Relaxed surfaces of La3Ni4O12 (R-3c)

Miller indices refer to the conventional cell with roughly a = 10.7 Å, c = 12.9 Å. A slab's termination, or an adsorbate's site, needn't be the most stable one. Unless it was free, the lattice is the bulk crystal's, which may come from another functional.

A (10-11) slab (12 La, 16 Ni and 48 O atoms, net moment 11.6 μB), relaxed in r2SCAN with the first 26 atoms held:
76
Lattice="7.5685 0 0 -0.0084 7.5685 0 0 0 30.8878" pbc="T T F"
La 1.876 5.658 13.543
La 5.655 1.864 13.561
O 7.49 3.821 13.552
O 3.794 3.921 13.552
La 5.66 5.649 13.552
O 3.887 7.42 13.552
O 7.386 7.516 13.551
O 5.651 3.73 15.288
O 0.103 5.656 15.314
O 5.655 0.035 15.388
Ni 3.759 3.763 15.444
Ni 7.543 3.763 15.444
O 3.601 5.655 15.411
Ni 3.755 7.548 15.444
Ni 7.539 7.548 15.444
O 3.917 1.871 15.477
O 1.863 7.492 15.499
O 7.416 1.871 15.573
O 1.867 3.796 15.6
O 0.133 0.01 17.336
O 3.632 0.107 17.336
La 1.858 1.878 17.336
La 5.642 1.869 17.345
O 3.724 3.606 17.336
O 0.028 3.706 17.336
La 1.863 5.662 17.327
O 5.589 7.279 7.016
O 6.7 2.121 7.465
O 1.764 4.073 7.543
Ni 7.015 0.401 7.611
O 3.665 5.746 7.755
O 3.779 1.844 7.929
Ni 0.255 3.37 7.884
Ni 3.57 3.841 7.86
Ni 4.041 7.505 7.901
O 0.66 0.065 8.802
O 7.513 3.815 9.56
O 3.63 0.023 9.685
O 3.775 3.719 9.731
La 1.93 5.681 9.769
La 1.988 1.855 9.944
La 5.562 2.027 9.87
O 7.534 1.843 11.351
O 1.871 3.852 11.448
O 5.694 0.14 11.521
O 1.838 7.491 11.477
O 3.814 1.88 11.578
Ni -0.003 3.761 11.632
O 0.073 5.69 11.642
Ni 7.558 0 11.724
O 5.657 3.646 11.746
Ni 3.752 3.79 11.672
O 3.626 5.664 11.683
Ni 3.784 7.534 11.656
O 7.464 1.899 19.07
O 1.846 3.9 19.111
Ni 0.028 0.022 19.231
O 3.859 1.832 19.167
Ni 3.722 3.731 19.198
O 5.702 0.115 19.342
Ni 7.521 3.764 19.27
O 1.903 7.319 19.324
Ni 3.779 7.508 19.281
O 5.602 3.693 19.433
O 3.763 5.595 19.444
O 0.059 5.691 19.447
La 5.758 5.726 20.939
La 5.478 1.962 21.029
O 3.426 3.437 21.111
O 7.464 3.778 21.096
La 1.933 5.484 21.082
O 3.95 7.463 21.145
O 7.311 0.266 21.203
O 4.223 4.155 22.043
O 0.601 7.435 22.258
O 0.165 6.162 22.684

A (10-11) slab (12 La, 16 Ni and 48 O atoms, net moment 12.1 μB), relaxed in r2SCAN with the first 26 atoms held:
76
Lattice="7.5685 0 0 -0.0084 7.5685 0 0 0 30.7028" pbc="T T F"
La 1.884 5.666 13.543
La 5.664 1.873 13.561
O 7.498 3.829 13.552
O 3.803 3.929 13.552
La 5.669 5.657 13.552
O 3.895 7.428 13.552
O 7.394 7.525 13.551
O 5.66 3.739 15.288
O 0.111 5.664 15.314
O 5.664 0.043 15.388
Ni 3.768 3.772 15.444
Ni 7.552 3.772 15.444
O 3.61 5.664 15.411
Ni 3.763 7.556 15.444
Ni 7.548 7.556 15.444
O 3.925 1.88 15.477
O 1.871 7.5 15.499
O 7.424 1.879 15.573
O 1.875 3.805 15.6
O 0.141 0.019 17.336
O 3.64 0.115 17.336
La 1.867 1.886 17.336
La 5.651 1.877 17.345
O 3.732 3.614 17.336
O 0.037 3.714 17.336
La 1.871 5.671 17.327
O 1.776 4.128 7.554
O 3.833 5.585 7.621
O 5.736 7.479 7.607
O 7.165 1.996 7.655
Ni 7.497 0.179 7.903
O 3.809 2.001 7.92
Ni 3.574 3.83 7.891
O 1.759 7.525 7.928
Ni 3.863 7.46 7.855
Ni 0.31 3.471 8.084
O 3.805 3.694 9.73
O 7.373 3.992 9.66
O 0.068 7.488 9.739
O 3.72 0.05 9.789
La 5.567 1.851 9.822
La 1.925 5.759 9.818
La 1.987 1.77 9.933
O 7.52 1.906 11.364
O 1.853 3.836 11.386
O 3.809 1.877 11.569
Ni 7.541 3.785 11.608
O 1.88 7.49 11.572
Ni 7.542 0.004 11.652
O 5.664 0.161 11.681
Ni 3.754 3.786 11.658
O 3.629 5.667 11.684
Ni 3.784 7.543 11.686
O 5.648 3.634 11.764
O 0.084 5.679 11.786
O 1.852 3.883 19.109
Ni 0.027 0.016 19.244
O 3.894 1.849 19.173
O 7.4 1.904 19.183
Ni 3.731 3.736 19.207
O 5.689 0.107 19.278
Ni 7.532 3.782 19.274
O 1.905 7.373 19.269
Ni 3.783 7.53 19.278
O 5.611 3.732 19.436
O 3.72 5.613 19.407
O 0.093 5.7 19.412
La 5.76 5.763 20.889
La 5.569 1.951 20.994
La 1.949 5.537 21.038
O 3.459 3.454 21.117
O 7.48 3.838 21.116
O 3.944 7.483 21.132
O 7.453 0.233 21.216
O 4.218 4.225 22.034
O 0.093 6.738 22.141
